Relaxed structures: amorphous W61Ir24Ti10Zr5

A learned potential made each cell by melting and quenching, and DFT then relaxed it at 0 K.

A cell of the glass, with its volume free (24 Ir, 10 Ti, 61 W and 5 Zr atoms), relaxed in r2SCAN:
100
Lattice="11.7934 0 0 0 11.7934 0 0 0 11.7934" pbc="T T T"
W 2.396 6.374 0.221
W 1.381 11.625 0.274
Zr 4.612 0.938 0.355
Ir 11.424 7.735 0.447
W 3.301 3.728 0.462
Zr 10.703 10.312 0.525
Zr 0.226 4.592 0.566
Ti 8.454 0.79 0.705
W 6.69 7.733 0.82
W 5.072 5.576 0.996
Ir 7.949 10.175 1.003
W 1.864 9.015 1.275
W 7.717 5.107 1.353
Ir 5.317 10.008 1.481
W 6.786 2.583 1.803
W 9.689 3.352 1.761
W 9.115 7.942 1.823
Ti 11.352 1.494 1.968
W 2.067 1.908 2.158
Ir 3.173 11.131 2.295
Ir 1.226 6.625 2.553
W 0.574 11.088 2.893
W 2.935 4.559 3.022
Zr 4.163 7.433 2.953
W 11.368 8.585 3.034
W 6.751 0.005 3.071
Ir 0.469 3.933 3.136
Ti 10.318 5.895 3.076
W 4.355 1.845 3.291
W 5.513 4.429 3.325
W 7.017 9.037 3.275
W 9.526 10.637 3.404
Ti 9.018 1.495 3.46
W 7.394 6.517 3.531
W 8.277 4.075 3.889
Ir 2.124 9.082 3.934
Ti 4.657 10.1 4.371
W 2.561 0.251 4.716
Ir 11.138 0.594 4.771
W 6.711 2.236 4.793
W 10.611 3.606 4.909
W 9.423 8.307 4.877
Ir 4.088 5.813 5.227
Zr 0.953 6.304 5.177
Ti 0.191 9.874 5.388
Ti 1.442 2.77 5.459
W 4.367 3.104 5.548
W 6.253 7.647 5.558
W 7.506 10.164 5.574
Ir 6.556 4.855 5.74
W 5.481 0.207 5.874
W 9.109 6.035 5.939
W 8.523 0.77 5.956
W 3.137 8.197 6.03
Ir 1.001 0.237 6.917
W 8.781 3.609 6.862
Ir 3.363 10.719 7.022
W 10.874 1.986 7.118
Ir 10.911 7.759 7.053
Ir 3.388 1.554 7.244
W 10.074 10.825 7.238
Ti 2.799 4.808 7.265
W 5.62 9.409 7.349
W 11.614 4.912 7.361
W 6.364 1.938 7.588
Ir 4.534 6.878 7.726
Ti 8.421 8.527 7.792
W 7.066 6.169 7.908
W 1.052 9.554 7.871
Ir 5.236 4.253 8.035
W 7.405 11.314 8.104
W 1.72 7.068 8.252
W 1.282 2.471 8.445
W 9.093 1.478 8.929
W 9.443 6.011 8.948
Ti 4.826 11.751 8.948
W 7.587 3.678 9.093
W 3.551 8.946 9.053
W 2.268 0.011 9.385
W 10.667 8.882 9.402
W 10.743 3.726 9.452
W 11.547 11.598 9.488
W 3.71 2.754 9.596
Ir 6.1 8.057 9.675
W 1.77 4.654 9.879
W 4.272 5.689 10.022
Ir 0.022 6.438 10.038
Ir 8.893 10.907 10.215
Ir 6.762 1.196 10.361
W 1.24 9.105 10.487
Ir 7.134 5.867 10.617
W 8.587 8.21 10.825
W 6.286 10.285 10.798
W 1.402 2.195 11.124
W 5.824 3.622 11.161
Ir 10.666 1.466 11.268
W 8.65 3.351 11.284
Ir 3.566 10.448 11.283
Ir 9.687 5.832 11.657
W 4.233 8.019 11.658

A cell of the glass, with its volume free (24 Ir, 10 Ti, 61 W and 5 Zr atoms), relaxed in r2SCAN:
100
Lattice="11.7867 0 0 0 11.7867 0 0 0 11.7867" pbc="T T T"
W 6.881 6.993 0.131
Zr 3.125 0.735 0.224
W 0.464 10.852 0.345
W 4.895 5.321 0.507
W 9.151 5.859 0.487
W 7.674 0.691 0.599
Ir 9.675 10.49 0.632
Ir 7.096 9.668 0.689
Ir 5.425 2.487 0.819
W 2.773 3.782 0.857
Ti 0.143 5.209 1.031
W 2.603 9.456 1.146
W 9.892 3.179 1.314
W 0.363 1.656 1.408
Ti 2.635 6.521 1.488
W 11.429 8.012 1.507
W 4.898 8.249 1.505
W 7.449 4.097 1.633
Ir 5.087 11.006 1.856
W 8.967 8.303 2.319
W 11.365 10.408 2.713
W 2.133 11.519 2.693
W 6.822 6.264 2.751
W 7.039 1.697 2.949
W 10.088 5.893 2.941
W 8.202 10.939 2.923
Ir 4.71 4.193 2.975
W 9.747 1.273 3.092
W 4.397 1.449 3.059
W 2.124 2.688 3.134
Ir 1.664 5.171 3.376
W 6.559 8.877 3.373
W 11.3 3.572 3.519
Ti 1.374 7.91 3.712
Ti 4.136 6.767 3.93
W 3.821 9.893 3.889
W 0.376 1.043 4.224
W 8.505 3.855 4.177
W 10.648 8.428 4.474
W 5.818 11.361 4.706
W 8.424 6.968 4.846
Ir 1.258 10.321 5.033
W 2.994 0.956 5.102
W 6.269 5.279 5.119
W 10.293 11.253 5.066
Ir 5.935 2.586 5.195
W 8.004 0.806 5.319
Ti 3.704 3.992 5.309
W 11.032 5.471 5.479
W 8.219 9.592 5.531
Ir 2.074 5.93 5.841
W 5.646 8.653 5.762
Ti 10.462 2.346 5.918
W 1.147 3.319 5.856
Ir 3.054 8.431 5.92
W 0.581 7.831 6.448
W 3.899 10.886 6.644
Ir 8.44 5.095 6.673
Ir 4.591 6.349 6.672
Ir 10.849 9.781 7.037
Zr 0.728 0.394 7.069
Ir 8.16 2.571 7.072
W 9.91 7.176 7.137
Ir 3.644 2.054 7.279
W 6.992 7.261 7.466
Ir 6.636 10.3 7.542
W 9.122 0.002 7.602
W 5.992 0.916 7.579
Zr 6.007 4.036 7.757
Ir 1.699 9.834 7.887
Ir 3.191 4.614 8.078
W 0.65 5.467 8.13
W 10.253 4.279 8.22
W 1.257 2.786 8.34
W 2.583 7.244 8.493
W 4.399 9.029 8.476
W 8.821 9.085 8.515
Ir 10.483 1.795 8.809
W 3.556 0.117 9.038
Ti 11.687 8.129 9.177
W 5.163 6.018 9.445
W 7.816 1.736 9.459
Ti 8.305 6.177 9.492
W 10.706 10.767 9.591
Ir 6.623 8.566 9.88
W 0.955 0.614 10.127
Zr 4.023 3.042 10.081
W 7.948 10.954 10.249
Ti 2.216 9.814 10.265
Ir 10.973 5.922 10.361
Ir 5.675 0.901 10.465
Ir 9.242 3.623 10.585
W 2.369 5.441 10.616
Zr 0.329 3.345 10.76
W 6.755 4.214 10.816
W 3.904 7.697 10.958
W 4.946 10.279 11.028
Ti 9.432 8.394 11.136
W 10.111 1.051 11.324
Ir 1.163 7.641 11.276

A cell of the glass, with its volume free (24 Ir, 10 Ti, 61 W and 5 Zr atoms), relaxed in r2SCAN:
100
Lattice="11.7847 0 0 0 11.7847 0 0 0 11.7847" pbc="T T T"
W 0.099 5.643 0.031
W 3.012 6.382 0.179
W 4.777 4.086 0.282
W 4.884 8.332 0.493
W 2.427 9.696 0.544
W 1.835 3.373 0.685
Ti 8.462 11.477 0.727
W 6.49 1.703 0.841
W 7.551 4.352 0.893
Ir 8.161 6.818 0.918
W 9.658 9.097 1.312
W 11.317 1.577 1.365
W 0.529 8.083 1.363
W 11.768 10.782 1.395
W 2.198 0.455 1.563
Ir 6.942 9.354 1.667
W 10.652 4.036 1.758
W 5.689 6.289 1.806
W 4.218 2.057 2.036
Ir 4.322 10.504 2.256
W 1.124 5.497 2.384
Ir 3.598 4.775 2.517
W 10.37 6.708 2.492
W 8.368 2.22 2.648
Ti 3.088 7.447 2.771
W 6.54 11.766 2.803
Ir 6.097 3.753 3.016
Ir 9.567 11.656 2.953
Ti 1.451 2.808 3.16
W 8.538 5.043 3.375
W 2.037 9.757 3.452
W 7.912 7.558 3.57
W 5.344 8.574 3.717
W 10.689 9.354 3.705
W 0.544 0.049 3.787
W 10.662 2.241 4.001
Ir 3.239 0.752 4.093
W 0.678 7.392 4.221
W 7.976 9.956 4.354
W 5.217 6.028 4.524
W 3.895 3.259 4.606
Ir 6.061 1.59 4.734
Ti 11.12 4.854 4.741
W 2.098 5.218 4.768
W 4.762 10.742 5.129
Ti 8.607 0.612 5.23
Ir 8.184 3.273 5.155
W 9.841 7.46 5.551
Ir 7.649 5.98 5.812
Zr 3.325 7.931 5.8
Zr 1.435 2.027 5.918
W 0.297 9.351 5.909
Ir 11.071 0.207 5.994
W 6.527 8.47 6.105
Ir 2.32 10.948 6.141
W 5.901 3.987 6.196
W 10.129 2.703 6.625
Ir 6.764 11.325 6.575
W 9.289 9.771 6.724
W 4.337 1.499 6.786
Ir 1.044 6.724 6.929
W 3.229 4.572 6.962
Ir 9.94 5.315 7.057
Ir 5.472 6.36 7.327
Ti 7.165 2.003 7.494
Ir 0.603 4.065 7.498
Ir 4.423 9.704 7.513
W 9.291 0.361 8.057
W 1.756 8.974 8.09
W 10.924 8.193 8.324
W 11.603 10.799 8.265
Ir 7.451 4.647 8.43
Zr 8.206 7.291 8.406
W 0.05 1.536 8.548
W 2.515 2.48 8.671
W 3.344 6.606 8.671
W 4.848 3.798 8.764
Ti 6.886 10.392 8.792
Zr 2.88 11.434 8.981
Ir 5.229 1.061 9.165
W 9.381 2.835 9.163
W 11.214 5.587 9.199
Ir 5.773 8.229 9.402
Ir 9.301 9.951 9.754
W 3.408 8.813 10.115
Ir 7.694 0.639 10.211
W 2.441 4.642 10.15
W 1.175 7.377 10.211
W 6.772 3.111 10.389
Ti 6 5.953 10.524
W 11.62 3.272 10.571
W 10.437 0.369 10.69
W 9.087 5.123 10.71
Ti 0.129 9.737 10.689
W 1.202 0.745 10.922
Ir 10.198 7.568 10.89
Ti 3.757 1.9 11.013
W 7.593 8.669 11.071
Zr 5.267 11.132 11.552
W 9.121 2.437 11.747

A cell of the glass, with its volume free (24 Ir, 10 Ti, 61 W and 5 Zr atoms), relaxed in r2SCAN:
100
Lattice="11.8096 0 0 0 11.8096 0 0 0 11.8096" pbc="T T T"
W 5.277 2.877 0.036
W 4.241 7.371 0.011
Ir 6.514 10.712 0.001
W 4.312 0.518 0.339
W 8.597 7.672 0.261
W 6.345 5.713 0.439
W 11.217 9.177 0.857
W 1.458 11.409 0.872
W 3.624 4.825 1
W 8.737 10.478 1.224
W 7.567 3.421 1.266
W 0.944 4.374 1.273
W 10.795 6.443 1.375
Ir 1.741 7.003 1.505
Ir 4.263 9.811 1.484
W 2.578 2.181 1.791
Ti 6.5 8.65 1.769
W 11.721 1.685 1.879
W 6.539 0.631 2.014
W 9.166 1.284 1.973
W 10.127 3.889 2.414
W 4.298 7.084 2.53
W 1.965 9.429 2.526
W 8.352 5.859 2.564
W 4.965 2.741 2.684
W 9.125 8.494 2.916
W 11.109 10.948 2.869
W 3.721 0.094 2.994
Ir 5.906 5.06 3.04
W 2.975 4.707 3.521
W 11.59 8.132 3.472
Ir 0.256 5.651 3.615
W 8.445 11.44 3.736
W 0.724 3.144 3.867
Ti 7.782 2.918 3.96
W 1.23 0.542 4.14
Ir 6.716 7.47 4.083
W 2.276 7.269 4.359
Zr 4.668 9.387 4.404
W 5.804 0.766 4.468
W 10.357 1.635 4.501
W 3.143 2.204 4.941
W 7.72 9.451 5.039
W 4.571 6.336 5.131
W 1.425 9.825 5.084
Ti 10.265 4.617 5.244
Ir 10.334 9.644 5.318
W 5.265 3.671 5.38
W 7.29 5.356 5.548
Ir 3.489 11.402 5.688
W 1.554 4.695 5.849
W 9.27 7.265 5.976
Ir 8.566 2.942 6.314
W 0.4 7.629 6.283
W 11.417 11.724 6.346
Ti 8.591 0.318 6.403
W 0.36 2.448 6.47
Ir 6.247 10.882 6.579
Ir 3.239 8.189 6.801
W 5.145 1.403 6.95
Zr 6.279 7.976 7.185
Ir 4.866 5.668 7.537
Ir 8.505 9.576 7.508
W 2.345 1.015 7.574
W 3.499 3.35 7.679
W 1.515 10.233 7.699
W 6.416 3.648 7.904
Ir 8.505 5.329 7.853
Ti 2.363 5.871 7.955
W 10.891 9.043 8.093
W 4.113 10.517 8.095
Zr 11.191 5.741 8.197
Ir 7.324 1.297 8.399
Zr 9.785 2.812 8.847
Ir 1.002 3.535 8.758
Ir 9.673 11.69 8.855
Ir 1.276 7.854 8.973
W 0.171 0.841 9.056
Ti 8.791 7.531 9.058
Ti 6.776 10.588 9.131
Ti 3.969 7.769 9.249
W 4.824 1.141 9.555
W 6.638 6.067 9.624
W 4.317 4.973 10.089
W 2.392 11.642 10.119
Ir 0.183 10.186 10.189
Ir 7.411 3.627 10.318
W 2.996 2.789 10.403
W 9.181 9.761 10.504
W 11.068 7.537 10.636
Ir 6.489 8.318 10.592
W 4.342 10.046 10.589
Ir 11.55 4.682 10.825
W 1.964 6.018 10.794
Zr 7.878 0.981 11.053
Ir 0.664 2.098 11.205
Ti 9.159 5.23 11.27
W 2.046 8.893 11.473
Ti 10.706 0.111 11.677
Ir 9.877 2.766 11.704

A cell of the glass, with its volume free (24 Ir, 10 Ti, 61 W and 5 Zr atoms), relaxed in r2SCAN:
100
Lattice="11.7758 0 0 0 11.7758 0 0 0 11.7758" pbc="T T T"
W 9.356 0.572 0.018
W 11.619 5.015 0.041
W 9.386 3.489 0.072
W 3.234 8.096 0.096
W 9.277 6.555 0.347
W 2.982 1.699 0.831
Ir 0.091 11.678 0.927
W 0.328 7.386 1.027
Ir 2.727 10.531 0.979
W 7.133 4.399 1.14
W 2.403 5.798 1.146
W 7.496 8.401 1.05
W 4.235 4.038 1.276
Ir 5.264 6.523 1.53
W 5.149 9.359 1.91
Ir 5.686 2.092 1.974
W 10.764 2.17 2.137
W 9.374 10.675 2.115
W 6.938 11.466 2.194
Zr 1.3 3.685 2.348
W 10.094 5.08 2.362
W 9.994 7.999 2.447
Ti 0.646 9.618 2.447
W 8.251 2.194 2.496
Ir 2.767 7.969 2.637
W 4.347 0.123 2.843
Ir 1.806 0.452 2.897
W 7.65 6.411 2.894
Ir 3.548 2.544 3.579
W 3.336 5.518 3.676
Ir 7.641 8.952 3.696
W 5.782 4.471 3.76
Ti 0.662 6.615 3.761
Ir 11.079 11.696 3.758
W 5.202 7.579 3.941
W 8.395 4.21 4.328
W 3.306 9.836 4.264
W 6.439 1.757 4.604
W 11.049 4.284 4.607
W 10.152 9.485 4.627
W 5.793 10.516 4.602
W 8.293 11.529 4.617
W 0.738 1.89 4.653
Ir 9.763 1.961 4.837
W 9.863 6.797 4.881
W 1.16 10.696 5.356
W 1.781 4.258 5.45
W 7.395 6.678 5.598
Ti 3.892 0.641 5.729
W 2.657 7.592 5.767
W 4.147 3.499 5.882
W 4.714 6.022 6.166
W 6.753 4.214 6.432
W 5.6 8.603 6.431
W 11.686 8.69 6.409
Ir 0.225 6.015 6.533
Ir 1.611 1.109 6.758
Zr 10.5 11.656 6.765
Ti 11.099 2.959 6.905
W 8.343 9.172 6.917
W 6.744 11.378 6.896
W 8.3 1.909 7
Ir 9.309 4.73 6.994
W 3.501 9.883 7.169
Ir 5.629 2.041 7.447
Ti 9.882 6.998 7.808
W 2.606 5.411 7.878
W 2.995 2.651 8.243
W 1.308 10.746 8.247
Ti 6.789 6.747 8.311
W 1.404 8.017 8.384
Ir 4.157 0.182 8.595
W 4.892 4.55 8.552
W 4.049 7.522 8.628
W 10.698 9.393 8.793
Ti 6.034 9.73 8.945
Ir 0.532 1.997 8.992
Zr 0.02 4.772 8.996
W 8.726 11.011 9.095
W 6.753 0.807 9.393
W 9.594 2 9.374
Zr 7.323 3.724 9.399
Ir 9.354 5.308 9.818
W 8.447 8.234 9.93
Ir 3.286 9.776 9.909
W 11.225 11.649 10.042
W 4.665 2.456 10.296
Ir 11.087 7.349 10.297
Ti 2.271 0.512 10.408
Ir 1.843 6.486 10.377
W 4.425 5.61 10.825
W 2.364 3.752 10.852
Ir 5.56 8.331 10.947
Ir 6.998 6.204 11.011
W 0.962 9.537 10.969
Ir 7.504 10.532 11.348
Ti 0.047 2.285 11.422
Zr 4.981 11.445 11.549
Ir 7.218 1.962 11.625
Ti 10.141 9.427 11.712
